Relaxed structures: Fm-3m Ni(110) on P63/mmc Tl(0001)

5 cells of Ni(110) on 4 of Tl(0001), with [001] along [11-20]; the film is strained by +0.9% and −1.2% in the plane and +0.2% along its normal. The learned potential PET-MAD placed the film on the substrate, for up to three pairs of terminations. DFT then relaxed up to 6 Å on each side of the interface, with the rest of the substrate held and the rest of the film rigid, and the same atoms of each slab alone.

The interface (Ni50Tl20), relaxed in r2SCAN+rVV10:
70
Lattice="3.4989 0 0 0 12.1204 0 0 0 38.4" pbc="T T F"
Tl 1.748 1.008 7.193
Tl 3.498 4.038 7.193
Tl 1.748 7.068 7.193
Tl 3.498 10.098 7.193
Tl 3.498 2.016 10.003
Tl 1.748 5.046 10.003
Tl 3.498 8.076 10.003
Tl 1.748 11.107 10.003
Tl 1.749 1.01 12.763
Tl 0 4.04 12.763
Tl 1.749 7.07 12.763
Tl 0 10.1 12.763
Tl 1.783 5.18 15.499
Tl 1.671 11.195 15.518
Tl 3.228 2.102 15.616
Tl 3.242 8.22 15.664
Tl 1.001 3.677 18.289
Tl 0.998 0.591 18.361
Tl 1.009 6.761 18.363
Tl 1.008 9.735 18.434
Ni 2.749 1.278 20.228
Ni 2.753 3.662 20.25
Ni 2.754 6.047 20.226
Ni 2.752 8.481 20.155
Ni 2.756 10.964 20.162
Ni 1.002 9.722 21.34
Ni 1.004 0.037 21.358
Ni 1.003 2.457 21.386
Ni 1.002 4.867 21.385
Ni 1.004 7.288 21.356
Ni 2.752 1.236 22.613
Ni 2.753 3.662 22.628
Ni 2.753 6.088 22.613
Ni 2.752 8.511 22.577
Ni 2.753 10.933 22.579
Ni 1.002 0.021 23.823
Ni 1.005 2.448 23.837
Ni 1.002 4.877 23.836
Ni 1.004 7.302 23.822
Ni 1.005 9.722 23.813
Ni 2.752 1.236 25.047
Ni 2.753 6.088 25.047
Ni 2.752 8.511 25.035
Ni 2.753 10.933 25.035
Ni 2.752 3.662 25.054
Ni 1.003 0.026 26.265
Ni 1.003 2.45 26.265
Ni 1.003 4.874 26.265
Ni 1.003 7.298 26.265
Ni 1.003 9.722 26.265
Ni 2.752 1.238 27.494
Ni 2.752 3.662 27.494
Ni 2.752 6.086 27.494
Ni 2.752 8.51 27.494
Ni 2.752 10.934 27.494
Ni 1.003 0.026 28.722
Ni 1.003 2.45 28.722
Ni 1.003 4.874 28.722
Ni 1.003 7.298 28.722
Ni 1.003 9.722 28.722
Ni 2.752 1.238 29.951
Ni 2.752 3.662 29.951
Ni 2.752 6.086 29.951
Ni 2.752 8.51 29.951
Ni 2.752 10.934 29.951
Ni 1.003 0.026 31.179
Ni 1.003 2.45 31.179
Ni 1.003 4.874 31.179
Ni 1.003 7.298 31.179
Ni 1.003 9.722 31.179

The strained slab of Fm-3m Ni(110) alone (Ni50), relaxed in r2SCAN+rVV10:
50
Lattice="3.4989 0 0 0 12.1204 0 0 0 25.6" pbc="T T F"
Ni 2.752 1.238 7.382
Ni 2.752 3.662 7.382
Ni 2.752 6.086 7.382
Ni 2.752 8.51 7.382
Ni 2.752 10.934 7.382
Ni 1.003 0.025 8.488
Ni 1.003 2.45 8.488
Ni 1.003 4.874 8.488
Ni 1.003 7.298 8.488
Ni 1.003 9.722 8.488
Ni 2.752 1.238 9.73
Ni 2.752 3.662 9.73
Ni 2.752 6.086 9.73
Ni 2.752 8.51 9.73
Ni 2.752 10.934 9.73
Ni 1.003 0.025 10.969
Ni 1.003 2.45 10.969
Ni 1.003 4.874 10.969
Ni 1.003 7.298 10.969
Ni 1.003 9.722 10.969
Ni 2.752 1.238 12.185
Ni 2.752 3.662 12.185
Ni 2.752 6.086 12.185
Ni 2.752 8.51 12.185
Ni 2.752 10.934 12.185
Ni 1.003 0.026 13.414
Ni 1.003 2.45 13.414
Ni 1.003 4.874 13.414
Ni 1.003 7.298 13.414
Ni 1.003 9.722 13.414
Ni 2.752 1.238 14.643
Ni 2.752 3.662 14.643
Ni 2.752 6.086 14.643
Ni 2.752 8.51 14.643
Ni 2.752 10.934 14.643
Ni 1.003 0.026 15.872
Ni 1.003 2.45 15.872
Ni 1.003 4.874 15.872
Ni 1.003 7.298 15.872
Ni 1.003 9.722 15.872
Ni 2.752 1.238 17.1
Ni 2.752 3.662 17.1
Ni 2.752 6.086 17.1
Ni 2.752 8.51 17.1
Ni 2.752 10.934 17.1
Ni 1.003 0.026 18.329
Ni 1.003 2.45 18.329
Ni 1.003 4.874 18.329
Ni 1.003 7.298 18.329
Ni 1.003 9.722 18.329
